Relaxed structures from a DFT study of these cases:
- a layer of atomic O on the Al/Ni-terminated NiAl(110) surface; 10.0 O atoms/nm²
- subsurface interstitial O under the Al/Ni-terminated NiAl(110) surface
- inward diffusion of O at the Al/Ni-terminated NiAl(110) surface
- outward diffusion of O at the Al/Ni-terminated NiAl(110) surface
- the transition state for diffusion of O into the Al/Ni-terminated NiAl(110) surface

They can include metastable forms, forms that only their symmetry keeps from distorting, and reference structures, such as a clean host or a free molecule. Many lattices were held, and may come from another functional. Learned potentials proposed many of the starting structures, and made any amorphous part.

A slab (36 Al, 36 Ni and 7 O atoms), relaxed in rev-vdW-DF2 with the first 24 atoms held:
79
Lattice="8.6358 0 0 -2.8786 8.1419 0 0 0 23.7" pbc="T T F"
Ni 0 0 5.5
Al 6.237 0.678 5.5
Ni 3.838 1.357 5.5
Al 1.439 2.035 5.5
Ni -0.96 2.714 5.5
Al 5.277 3.392 5.5
Ni 2.879 4.071 5.5
Al 0.48 4.75 5.5
Ni -1.919 5.428 5.5
Al 4.318 6.106 5.5
Ni 1.919 6.785 5.5
Al -0.48 7.463 5.5
Al 4.318 0 7.535
Ni 1.919 0.678 7.535
Al -0.48 1.357 7.535
Ni 5.757 2.035 7.535
Al 3.358 2.714 7.535
Ni 0.959 3.392 7.535
Al -1.439 4.071 7.535
Ni 4.798 4.75 7.535
Al 2.399 5.428 7.535
Ni 0 6.106 7.535
Al -2.399 6.785 7.535
Ni 3.838 7.463 7.535
Al 4.321 6.12 9.548
Ni 0.004 0.005 9.573
Al 6.241 0.678 9.562
Ni 3.846 1.366 9.565
Al 1.44 2.04 9.564
Ni -0.959 2.713 9.562
Al 5.285 3.386 9.557
Ni 2.882 4.07 9.568
Al 0.485 4.742 9.565
Ni -1.905 5.43 9.562
Ni 1.918 6.777 9.57
Al -0.478 7.467 9.559
Ni 4.818 4.776 11.516
Al 4.312 0 11.597
Ni 1.92 0.69 11.578
Al -0.481 1.358 11.63
Ni 5.755 2.02 11.599
Al 3.35 2.718 11.627
Ni 0.96 3.382 11.604
Al -1.432 4.09 11.618
Al 2.416 5.412 11.621
Ni 0.04 6.112 11.571
Al -2.368 6.779 11.631
Ni 3.869 7.474 11.595
Al 5.215 3.467 13.505
Al 6.137 0.621 13.597
Al 1.433 2.015 13.629
Ni -0.976 2.829 13.642
Al 0.464 4.751 13.618
Al 4.335 6.051 13.556
Ni 1.926 6.76 13.633
Al -0.453 7.457 13.597
Ni 3.808 1.329 13.687
Ni -2.787 8.043 13.688
Ni 2.806 4.063 13.786
Ni -1.89 5.433 13.803
O 7.327 1.164 14.879
Ni 5.613 2.314 15.375
Ni 1.927 0.63 15.511
Ni 0.98 3.387 15.548
Ni -0.051 6.113 15.494
Ni 3.807 7.161 15.476
Ni 4.623 4.667 15.583
Al 3.296 2.665 15.907
Al 2.323 5.367 15.928
Al 6.206 6.685 16.034
Al -1.46 4.131 16.063
Al 7.786 1.203 16.677
Al 4.579 0.064 16.761
O 0.499 0.103 16.856
O -0.456 2.911 16.886
O 1.275 6.496 16.888
O 3.298 1.227 16.969
O 6.044 5.171 16.964
O 6.238 0.459 17.135

A slab (36 Al, 36 Ni and 7 O atoms), relaxed in rev-vdW-DF2 with the first 24 atoms held:
79
Lattice="8.6358 0 0 -2.8786 8.1419 0 0 0 23.7" pbc="T T F"
Ni 0 0 5.5
Al 6.237 0.678 5.5
Ni 3.838 1.357 5.5
Al 1.439 2.035 5.5
Ni -0.96 2.714 5.5
Al 5.277 3.392 5.5
Ni 2.879 4.071 5.5
Al 0.48 4.75 5.5
Ni -1.919 5.428 5.5
Al 4.318 6.106 5.5
Ni 1.919 6.785 5.5
Al -0.48 7.463 5.5
Al 4.318 0 7.535
Ni 1.919 0.678 7.535
Al -0.48 1.357 7.535
Ni 5.757 2.035 7.535
Al 3.358 2.714 7.535
Ni 0.959 3.392 7.535
Al -1.439 4.071 7.535
Ni 4.798 4.75 7.535
Al 2.399 5.428 7.535
Ni 0 6.106 7.535
Al -2.399 6.785 7.535
Ni 3.838 7.463 7.535
Al 6.236 0.681 9.549
Al 4.33 6.1 9.52
Ni 0.01 0.002 9.582
Ni 3.832 1.373 9.567
Al 1.434 2.041 9.581
Ni 7.671 2.719 9.561
Al 5.279 3.4 9.55
Ni 2.873 4.072 9.565
Al 0.482 4.738 9.581
Ni -1.897 5.431 9.573
Ni 1.915 6.76 9.562
Al -0.475 7.468 9.578
Ni 5.724 2.055 11.543
Ni 4.805 4.795 11.533
Ni 3.865 7.404 11.493
Ni 1.942 0.71 11.625
Al -0.471 1.365 11.619
Al 3.343 2.737 11.634
Ni 0.96 3.4 11.647
Al -1.425 4.076 11.646
Al 2.411 5.404 11.638
Ni 0.038 6.091 11.613
Al -2.359 6.79 11.633
Al 1.442 8.138 11.579
Al 6.257 0.588 13.436
Al 5.24 3.494 13.51
Ni 3.815 1.339 13.648
Ni 7.656 2.678 13.647
Al 4.364 6.125 13.621
Ni 1.952 6.767 13.603
Al -0.438 7.481 13.622
Al 1.434 2.055 13.699
Al 0.472 4.725 13.708
Ni -2.809 8.137 13.65
Ni 2.863 4.107 13.823
Ni -1.862 5.497 13.752
Ni 5.624 1.967 15.15
Ni 3.892 7.569 15.422
Ni 2.045 0.69 15.54
Ni 0.095 6.181 15.535
Ni 4.747 4.708 15.567
O 7.251 2.632 15.674
Ni 1.219 3.474 15.728
Al 3.459 2.671 15.904
Al 2.512 5.543 15.855
Al -2.358 6.751 15.978
Al -1.018 4.217 16.501
O 0.586 0.206 16.778
Al 4.825 0.203 16.918
Al 8.028 1.509 16.931
O 6.179 5.189 16.899
O 1.502 6.636 16.883
O 3.534 1.354 17.103
O 6.535 0.52 17.237
O 0.102 3.117 17.448

A slab (36 Al, 36 Ni and 7 O atoms), relaxed in rev-vdW-DF2 with the first 24 atoms held:
79
Lattice="8.6358 0 0 -2.8786 8.1419 0 0 0 23.7" pbc="T T F"
Ni 0 0 5.5
Al 6.237 0.678 5.5
Ni 3.838 1.357 5.5
Al 1.439 2.035 5.5
Ni -0.96 2.714 5.5
Al 5.277 3.392 5.5
Ni 2.879 4.071 5.5
Al 0.48 4.75 5.5
Ni -1.919 5.428 5.5
Al 4.318 6.106 5.5
Ni 1.919 6.785 5.5
Al -0.48 7.463 5.5
Al 4.318 0 7.535
Ni 1.919 0.678 7.535
Al -0.48 1.357 7.535
Ni 5.757 2.035 7.535
Al 3.358 2.714 7.535
Ni 0.959 3.392 7.535
Al -1.439 4.071 7.535
Ni 4.798 4.75 7.535
Al 2.399 5.428 7.535
Ni 0 6.106 7.535
Al -2.399 6.785 7.535
Ni 3.838 7.463 7.535
Al 5.274 3.375 9.542
Ni 6.713 5.425 9.544
Al 4.297 6.113 9.539
Ni 5.746 8.137 9.545
Al 6.226 0.678 9.554
Ni 3.821 1.348 9.579
Al 1.427 2.031 9.589
Ni 7.671 2.713 9.553
Ni 2.859 4.055 9.577
Al 0.477 4.74 9.59
Ni 1.897 6.789 9.582
Al -0.49 7.469 9.581
Ni 4.717 4.718 11.478
Al 4.312 0.007 11.641
Al -0.478 1.362 11.599
Ni 5.75 2.017 11.581
Al 3.341 2.682 11.638
Al -1.445 4.11 11.586
Al 2.37 5.427 11.623
Ni 0.007 6.131 11.618
Al 6.249 6.746 11.577
Ni 3.825 7.479 11.569
Ni 1.895 0.687 11.662
Ni 0.966 3.355 11.688
Al 5.264 3.478 13.478
Al 4.351 6.035 13.473
Al 6.279 0.689 13.615
Ni 7.589 2.927 13.598
Ni 5.801 7.945 13.556
Ni 2.869 4.055 13.713
Al 0.538 4.797 13.669
Ni 1.993 6.822 13.712
Al -0.405 7.495 13.685
Ni 3.958 1.368 13.761
Al 1.523 1.985 13.785
Ni -1.801 5.481 13.76
O -0.063 1.529 14.624
Ni 5.88 2.437 15.4
Ni 4.201 7.257 15.383
Ni 4.973 4.817 15.466
Ni 0.319 6.218 15.578
Ni 2.492 0.669 15.661
Ni 1.339 3.626 15.657
Al 3.607 2.879 16.005
Al 2.709 5.522 15.954
Al -2.185 6.812 16.117
Al -1.275 4.172 16.163
Al -0.314 1.403 16.436
Al 4.912 0.271 16.551
O 6.632 0.813 16.56
O 0.921 0.254 16.861
O -0.074 3.077 16.897
O -1.071 5.729 16.947
O 1.829 6.718 16.945
O 3.804 1.505 17.126

A slab (36 Al, 36 Ni and 7 O atoms), relaxed in rev-vdW-DF2 with the first 24 atoms held:
79
Lattice="8.6358 0 0 -2.8786 8.1419 0 0 0 23.7" pbc="T T F"
Ni 0 0 5.5
Al 6.237 0.678 5.5
Ni 3.838 1.357 5.5
Al 1.439 2.035 5.5
Ni -0.96 2.714 5.5
Al 5.277 3.392 5.5
Ni 2.879 4.071 5.5
Al 0.48 4.75 5.5
Ni -1.919 5.428 5.5
Al 4.318 6.106 5.5
Ni 1.919 6.785 5.5
Al -0.48 7.463 5.5
Al 4.318 0 7.535
Ni 1.919 0.678 7.535
Al -0.48 1.357 7.535
Ni 5.757 2.035 7.535
Al 3.358 2.714 7.535
Ni 0.959 3.392 7.535
Al -1.439 4.071 7.535
Ni 4.798 4.75 7.535
Al 2.399 5.428 7.535
Ni 0 6.106 7.535
Al -2.399 6.785 7.535
Ni 3.838 7.463 7.535
Al -0.478 7.461 9.542
Ni 0.004 0.006 9.571
Al 6.244 0.687 9.561
Ni 3.837 1.348 9.563
Al 1.444 2.038 9.562
Ni -0.94 2.718 9.579
Al 5.289 3.384 9.557
Ni 2.886 4.071 9.573
Al 0.485 4.753 9.563
Ni -1.915 5.429 9.572
Al 4.32 6.114 9.552
Ni 1.922 6.796 9.564
Ni 4.795 4.747 11.548
Al 4.332 0.011 11.638
Ni 1.939 0.644 11.555
Ni 5.771 2.027 11.587
Al 3.366 2.693 11.613
Ni 0.975 3.4 11.58
Al -1.427 4.073 11.642
Al 2.391 5.447 11.608
Ni 0.001 6.148 11.561
Al -2.394 6.78 11.624
Ni 3.847 7.482 11.568
Al -0.476 1.366 11.651
Al 5.259 3.456 13.529
Al 4.306 6.069 13.529
Al 1.454 1.975 13.551
Ni 2.804 4.044 13.629
Al 0.449 4.793 13.56
Al 6.253 0.654 13.659
Ni 3.869 1.323 13.742
Ni -0.947 2.707 13.717
Ni -1.913 5.48 13.704
Ni 1.877 6.814 13.7
Al -0.476 7.484 13.67
Ni -2.85 8.103 13.662
Ni 5.692 2.363 15.436
Ni 1.001 3.389 15.379
Ni 1.789 0.735 15.525
Ni 4.738 4.743 15.527
Ni -0.045 6.039 15.504
Ni 3.945 7.159 15.477
O -0.776 2.789 15.835
Al 3.371 2.752 15.884
Al 2.405 5.356 15.853
Al 6.185 6.768 16.161
Al 4.455 0.083 16.303
O 6.158 0.596 16.549
O 3.234 1.243 16.847
O 1.425 6.53 16.789
O 0.341 0.244 16.919
Al 6.891 3.901 17.021
O -1.374 5.612 16.973
Al 7.674 1.414 17.124
O 7.189 2.681 18.233

A slab (36 Al, 36 Ni and 7 O atoms), relaxed in rev-vdW-DF2 with the first 24 atoms held:
79
Lattice="8.6358 0 0 -2.8786 8.1419 0 0 0 23.7" pbc="T T F"
Ni 0 0 5.5
Al 6.237 0.678 5.5
Ni 3.838 1.357 5.5
Al 1.439 2.035 5.5
Ni -0.96 2.714 5.5
Al 5.277 3.392 5.5
Ni 2.879 4.071 5.5
Al 0.48 4.75 5.5
Ni -1.919 5.428 5.5
Al 4.318 6.106 5.5
Ni 1.919 6.785 5.5
Al -0.48 7.463 5.5
Al 4.318 0 7.535
Ni 1.919 0.678 7.535
Al -0.48 1.357 7.535
Ni 5.757 2.035 7.535
Al 3.358 2.714 7.535
Ni 0.959 3.392 7.535
Al -1.439 4.071 7.535
Ni 4.798 4.75 7.535
Al 2.399 5.428 7.535
Ni 0 6.106 7.535
Al -2.399 6.785 7.535
Ni 3.838 7.463 7.535
Al 5.286 3.381 9.548
Ni 0.003 0.002 9.568
Al 6.242 0.68 9.561
Ni 3.846 1.356 9.567
Al 1.44 2.035 9.567
Ni -0.949 2.718 9.567
Ni 2.88 4.068 9.568
Al 0.481 4.748 9.562
Ni -1.916 5.431 9.568
Al 4.315 6.119 9.56
Ni 1.917 6.791 9.565
Al -0.484 7.466 9.56
Ni 4.775 4.716 11.515
Al 4.295 0.002 11.614
Ni 1.911 0.672 11.592
Al 8.149 1.352 11.624
Ni 5.758 2.018 11.596
Al 3.34 2.696 11.617
Ni 0.947 3.385 11.601
Al -1.446 4.094 11.625
Al 2.383 5.425 11.602
Ni 0.011 6.119 11.574
Al -2.39 6.771 11.632
Ni 3.821 7.498 11.609
Al 5.235 3.426 13.531
Al 4.327 6.025 13.478
Al 6.095 0.668 13.634
Al 1.427 2.022 13.621
Ni -0.973 2.82 13.624
Al 0.456 4.774 13.621
Al -0.459 7.46 13.634
Ni 3.794 1.355 13.728
Ni 2.801 4.046 13.672
Ni 1.906 6.769 13.669
Ni -2.772 8.067 13.683
Ni -1.897 5.433 13.807
O 7.39 1.005 14.869
Ni 3.983 7.135 15.374
Ni 1.932 0.687 15.525
Ni 5.611 2.397 15.528
Ni 1.061 3.446 15.509
Ni 4.738 4.747 15.506
Ni 0.081 6.166 15.535
Al 3.328 2.772 15.939
Al 2.439 5.435 15.914
Al 7.159 4.139 16.116
Al 6.184 6.721 16.188
Al 7.814 1.285 16.652
Al 4.619 0.219 16.78
O -0.322 2.965 16.795
O 0.504 0.184 16.906
O 1.542 6.632 16.905
O 3.244 1.289 16.951
O -1.256 5.678 16.95
O 6.14 0.987 17.146

A slab (36 Al, 36 Ni and 7 O atoms), relaxed in rev-vdW-DF2 with the first 24 atoms held:
79
Lattice="8.6358 0 0 -2.8786 8.1419 0 0 0 23.7" pbc="T T F"
Ni 0 0 5.5
Al 6.237 0.678 5.5
Ni 3.838 1.357 5.5
Al 1.439 2.035 5.5
Ni -0.96 2.714 5.5
Al 5.277 3.392 5.5
Ni 2.879 4.071 5.5
Al 0.48 4.75 5.5
Ni -1.919 5.428 5.5
Al 4.318 6.106 5.5
Ni 1.919 6.785 5.5
Al -0.48 7.463 5.5
Al 4.318 0 7.535
Ni 1.919 0.678 7.535
Al -0.48 1.357 7.535
Ni 5.757 2.035 7.535
Al 3.358 2.714 7.535
Ni 0.959 3.392 7.535
Al -1.439 4.071 7.535
Ni 4.798 4.75 7.535
Al 2.399 5.428 7.535
Ni 0 6.106 7.535
Al -2.399 6.785 7.535
Ni 3.838 7.463 7.535
Al 5.282 3.393 9.546
Ni 0.014 0.001 9.581
Al 6.247 0.674 9.557
Ni 3.852 1.357 9.563
Al 1.443 2.037 9.57
Ni -0.954 2.711 9.579
Ni 2.877 4.076 9.578
Al 0.482 4.748 9.551
Ni -1.913 5.439 9.561
Al 4.319 6.116 9.554
Ni 1.918 6.783 9.562
Al -0.474 7.468 9.56
Ni 4.803 4.756 11.536
Ni 1.946 0.667 11.584
Al 8.159 1.345 11.647
Ni 5.755 2.028 11.551
Al 3.348 2.714 11.61
Ni 0.947 3.418 11.585
Al -1.439 4.089 11.61
Al 2.396 5.435 11.636
Ni 0.024 6.105 11.558
Ni 3.846 7.464 11.579
Al 1.457 8.133 11.624
Al -2.383 6.791 11.65
Al 5.24 3.422 13.523
Al 4.342 6.033 13.534
Al 6.223 0.712 13.635
Ni 3.82 1.333 13.646
Al 1.404 2.046 13.573
Ni 7.652 2.764 13.61
Al -0.454 7.419 13.593
Ni 0.017 0.015 13.731
Ni 2.796 4.031 13.702
Al 0.475 4.759 13.653
Ni -1.882 5.386 13.716
Ni 1.929 6.822 13.761
Ni 1.863 0.648 15.415
Ni 3.993 7.21 15.407
Ni 5.668 2.337 15.462
Ni 0.999 3.344 15.543
Ni 4.737 4.708 15.548
Ni -0.048 6.103 15.537
O -2.814 8.136 15.799
Al 3.338 2.74 15.868
Al 2.43 5.415 15.894
Al 7.171 4.042 16.149
Al 4.546 0.028 16.32
O 6.131 0.782 16.661
O 3.235 1.159 16.725
O -0.393 2.763 16.865
O 1.407 6.515 16.875
O -1.397 5.617 16.975
Al 5.866 6.706 17.047
Al 7.855 1.041 17.131
O 5.441 7.909 18.241

A slab (36 Al, 36 Ni and 7 O atoms), relaxed in rev-vdW-DF2 with the first 24 atoms held:
79
Lattice="8.6358 0 0 -2.8786 8.1419 0 0 0 23.7" pbc="T T F"
Ni 0 0 5.5
Al 6.237 0.678 5.5
Ni 3.838 1.357 5.5
Al 1.439 2.035 5.5
Ni -0.96 2.714 5.5
Al 5.277 3.392 5.5
Ni 2.879 4.071 5.5
Al 0.48 4.75 5.5
Ni -1.919 5.428 5.5
Al 4.318 6.106 5.5
Ni 1.919 6.785 5.5
Al -0.48 7.463 5.5
Al 4.318 0 7.535
Ni 1.919 0.678 7.535
Al -0.48 1.357 7.535
Ni 5.757 2.035 7.535
Al 3.358 2.714 7.535
Ni 0.959 3.392 7.535
Al -1.439 4.071 7.535
Ni 4.798 4.75 7.535
Al 2.399 5.428 7.535
Ni 0 6.106 7.535
Al -2.399 6.785 7.535
Ni 3.838 7.463 7.535
Ni 0.006 0 9.575
Al 6.239 0.68 9.551
Ni 3.831 1.35 9.559
Al 1.432 2.04 9.568
Ni -0.958 2.717 9.575
Al 5.278 3.387 9.551
Ni 2.871 4.071 9.57
Al 0.477 4.75 9.569
Ni -1.917 5.428 9.569
Al 4.318 6.108 9.559
Ni 1.917 6.785 9.552
Al -0.48 7.456 9.56
Ni 4.785 4.726 11.546
Ni 1.923 0.665 11.566
Al 8.152 1.349 11.646
Ni 5.74 2.018 11.56
Al 3.34 2.708 11.609
Ni 0.936 3.402 11.609
Al 7.189 4.088 11.638
Al 2.39 5.432 11.608
Ni 0.005 6.112 11.589
Al -2.39 6.781 11.645
Ni 3.842 7.484 11.557
Al 1.447 8.137 11.614
Al 4.349 6.076 13.497
Al 6.245 0.69 13.648
Ni 3.821 1.357 13.637
Al 1.418 2.025 13.599
Ni -0.958 2.745 13.636
Al 5.274 3.399 13.555
Al -0.45 7.466 13.626
Ni 2.821 4.059 13.688
Al 0.466 4.776 13.658
Ni 1.942 6.78 13.662
Ni -2.821 8.13 13.727
Ni -1.891 5.443 13.8
Ni 4.75 4.74 15.448
Ni 3.906 7.29 15.372
Ni 1.998 0.736 15.469
Ni 5.808 2.194 15.47
Ni 1.07 3.399 15.535
Ni 0.031 6.182 15.554
Al 3.436 2.775 15.805
Al 2.386 5.457 15.847
Al 7.174 4.126 16.058
Al 6.133 6.927 16.607
O -0.37 2.881 16.728
O 3.411 1.287 16.773
Al 4.834 0.259 16.874
O 1.562 6.683 16.876
O 0.844 0.459 16.96
Al 7.811 1.139 17.015
O -1.379 5.646 16.971
O 4.5 7.388 17.178
O 6.068 1.447 17.349

A slab (36 Al, 36 Ni and 7 O atoms), relaxed in rev-vdW-DF2 with the first 24 atoms held:
79
Lattice="8.6358 0 0 -2.8786 8.1419 0 0 0 23.7" pbc="T T F"
Ni 0 0 5.5
Al 6.237 0.678 5.5
Ni 3.838 1.357 5.5
Al 1.439 2.035 5.5
Ni -0.96 2.714 5.5
Al 5.277 3.392 5.5
Ni 2.879 4.071 5.5
Al 0.48 4.75 5.5
Ni -1.919 5.428 5.5
Al 4.318 6.106 5.5
Ni 1.919 6.785 5.5
Al -0.48 7.463 5.5
Al 4.318 0 7.535
Ni 1.919 0.678 7.535
Al -0.48 1.357 7.535
Ni 5.757 2.035 7.535
Al 3.358 2.714 7.535
Ni 0.959 3.392 7.535
Al -1.439 4.071 7.535
Ni 4.798 4.75 7.535
Al 2.399 5.428 7.535
Ni 0 6.106 7.535
Al -2.399 6.785 7.535
Ni 3.838 7.463 7.535
Al 6.234 0.683 9.546
Al 4.312 6.112 9.534
Al -0.484 7.463 9.54
Ni -0.009 0.035 9.583
Ni 3.828 1.35 9.564
Al 1.43 2.044 9.565
Ni 7.674 2.713 9.6
Al 5.278 3.382 9.551
Ni 2.875 4.073 9.573
Al 0.479 4.735 9.564
Ni 6.728 5.392 9.588
Ni 1.911 6.786 9.558
Ni 1.964 0.679 11.545
Ni 5.736 1.999 11.542
Ni 4.703 4.741 11.507
Ni 0.045 6.137 11.525
Al -2.395 6.783 11.511
Ni 3.774 7.447 11.527
Al 4.306 0.001 11.645
Al 3.342 2.695 11.618
Ni 0.953 3.39 11.611
Al 2.38 5.438 11.632
Al 8.151 1.344 11.689
Al 7.194 4.074 11.692
O -2.378 6.731 13.364
Al 5.22 3.397 13.48
Al 1.524 2.053 13.634
Al 0.54 4.785 13.637
Al 4.449 6.131 13.561
Al 6.22 0.695 13.671
Ni -0.889 2.692 13.741
Ni 2.877 4.098 13.698
Ni 1.901 6.833 13.726
Al -0.594 7.395 13.688
Ni 3.852 1.281 13.771
Ni -0.076 0.394 14.047
Ni -1.733 4.961 14.162
Ni 5.795 2.505 15.461
Ni 1.151 3.455 15.546
Ni 4.017 7.207 15.522
Ni 2.026 0.707 15.574
Ni 4.792 4.795 15.567
Ni 0.113 6.164 15.599
Al 3.455 2.792 15.938
Al 2.497 5.403 15.934
Al 8.075 1.327 16.331
Al 4.685 0.22 16.386
Al -1.37 4.137 16.396
Al 6.209 6.705 16.453
O 6.365 0.825 16.625
O 3.429 1.316 16.936
O -0.171 2.952 16.918
O 1.666 6.673 16.864
O 0.645 0.224 16.99
O -1.156 5.707 17.155

A slab (36 Al, 36 Ni and 7 O atoms), relaxed in rev-vdW-DF2 with the first 24 atoms held:
79
Lattice="8.6358 0 0 -2.8786 8.1419 0 0 0 23.7" pbc="T T F"
Ni 0 0 5.5
Al 6.237 0.678 5.5
Ni 3.838 1.357 5.5
Al 1.439 2.035 5.5
Ni -0.96 2.714 5.5
Al 5.277 3.392 5.5
Ni 2.879 4.071 5.5
Al 0.48 4.75 5.5
Ni -1.919 5.428 5.5
Al 4.318 6.106 5.5
Ni 1.919 6.785 5.5
Al -0.48 7.463 5.5
Al 4.318 0 7.535
Ni 1.919 0.678 7.535
Al -0.48 1.357 7.535
Ni 5.757 2.035 7.535
Al 3.358 2.714 7.535
Ni 0.959 3.392 7.535
Al -1.439 4.071 7.535
Ni 4.798 4.75 7.535
Al 2.399 5.428 7.535
Ni 0 6.106 7.535
Al -2.399 6.785 7.535
Ni 3.838 7.463 7.535
Al 6.233 0.665 9.548
Ni -1.92 5.429 9.542
Ni 8.627 0.001 9.555
Ni 3.828 1.347 9.574
Al 1.438 2.031 9.584
Ni 7.673 2.703 9.554
Al 5.263 3.401 9.553
Ni 2.866 4.079 9.595
Al 0.474 4.75 9.578
Al 4.312 6.102 9.555
Ni 1.906 6.778 9.573
Al -0.487 7.465 9.577
Ni 5.704 2.003 11.511
Al -0.481 1.363 11.603
Al 3.343 2.709 11.621
Ni 0.964 3.4 11.621
Al 7.202 4.044 11.562
Ni 4.779 4.781 11.607
Al 2.382 5.437 11.635
Ni -0.025 6.135 11.635
Al -2.396 6.798 11.6
Ni 3.83 7.439 11.582
Al 1.436 8.128 11.629
Ni 1.93 0.647 11.656
Al 5.267 3.346 13.523
Al 6.212 0.718 13.554
Ni -0.902 2.759 13.629
Ni 6.737 5.168 13.596
Al 4.376 6.118 13.612
Ni 3.849 1.371 13.71
Al 1.493 2.094 13.674
Ni 2.909 4.097 13.688
Al 0.526 4.78 13.674
Ni 1.997 6.785 13.709
Al -0.355 7.483 13.741
Ni -0.094 0.338 13.754
O -1.943 6.953 14.449
Ni 5.922 2.191 15.409
Ni 3.922 7.492 15.404
Ni 4.902 4.684 15.496
Ni 2.171 0.905 15.625
Ni 1.345 3.533 15.594
Ni 0.504 6.143 15.625
Al 3.63 2.748 16.001
Al -1.268 4.099 16.002
Al 2.752 5.497 16.105
Al 6.232 6.721 16.215
Al 8.131 1.336 16.459
O -0.107 3.01 16.816
O -1.074 5.685 16.75
O 0.741 0.195 16.88
Al 4.867 0.155 16.993
O 6.49 0.846 17
O 3.603 1.335 17.112
O 1.89 6.586 17.252

A slab (36 Al, 36 Ni and 7 O atoms), relaxed in rev-vdW-DF2 with the first 24 atoms held:
79
Lattice="8.6358 0 0 -2.8786 8.1419 0 0 0 23.7" pbc="T T F"
Ni 0 0 5.5
Al 6.237 0.678 5.5
Ni 3.838 1.357 5.5
Al 1.439 2.035 5.5
Ni -0.96 2.714 5.5
Al 5.277 3.392 5.5
Ni 2.879 4.071 5.5
Al 0.48 4.75 5.5
Ni -1.919 5.428 5.5
Al 4.318 6.106 5.5
Ni 1.919 6.785 5.5
Al -0.48 7.463 5.5
Al 4.318 0 7.535
Ni 1.919 0.678 7.535
Al -0.48 1.357 7.535
Ni 5.757 2.035 7.535
Al 3.358 2.714 7.535
Ni 0.959 3.392 7.535
Al -1.439 4.071 7.535
Ni 4.798 4.75 7.535
Al 2.399 5.428 7.535
Ni 0 6.106 7.535
Al -2.399 6.785 7.535
Ni 3.838 7.463 7.535
Al 6.244 0.672 9.537
Ni 7.671 2.719 9.549
Al 5.271 3.415 9.538
Ni 3.84 1.365 9.558
Al 1.443 2.022 9.576
Ni 2.862 4.068 9.586
Al 0.477 4.761 9.571
Ni -1.905 5.448 9.578
Al 4.326 6.094 9.554
Ni 1.922 6.776 9.57
Al -0.474 7.468 9.58
Ni -2.866 8.123 9.587
Ni 5.755 2.061 11.481
Ni 3.871 7.45 11.528
Al 4.316 0.003 11.586
Al -0.468 1.366 11.595
Al 3.359 2.711 11.628
Ni 0.961 3.397 11.574
Al -1.428 4.065 11.595
Ni 4.805 4.744 11.591
Al 2.415 5.435 11.636
Ni 0.004 6.135 11.642
Ni 1.934 0.653 11.664
Al -2.379 6.792 11.692
Al 6.212 0.69 13.452
Ni 3.816 1.29 13.633
Al 1.445 2.092 13.586
Ni 7.671 2.722 13.645
Al 5.272 3.356 13.588
Al 0.52 4.722 13.58
Ni -1.866 5.296 13.641
Al 4.387 6.132 13.608
Ni 1.893 6.831 13.622
Ni -0.032 0.136 13.695
Ni 2.912 4.105 13.76
Al -0.536 7.455 13.835
Ni 3.888 7.574 15.339
Ni 5.789 1.911 15.359
Ni 4.721 4.725 15.539
Ni 1.645 1.042 15.611
Ni 1.063 3.439 15.556
Ni 0.158 5.758 15.587
O -1.038 7.251 15.639
Al 3.429 2.714 15.793
Al 2.513 5.528 15.839
Al 7.176 3.945 15.948
Al 6.045 6.82 16.439
Al 4.507 0.187 16.761
O 3.188 1.335 16.911
O -0.374 2.928 16.948
O 6.158 5.101 16.859
O 1.533 6.586 16.912
Al 7.75 1.261 17.075
O 6.012 1.001 17.204
O -2.789 8.101 17.597
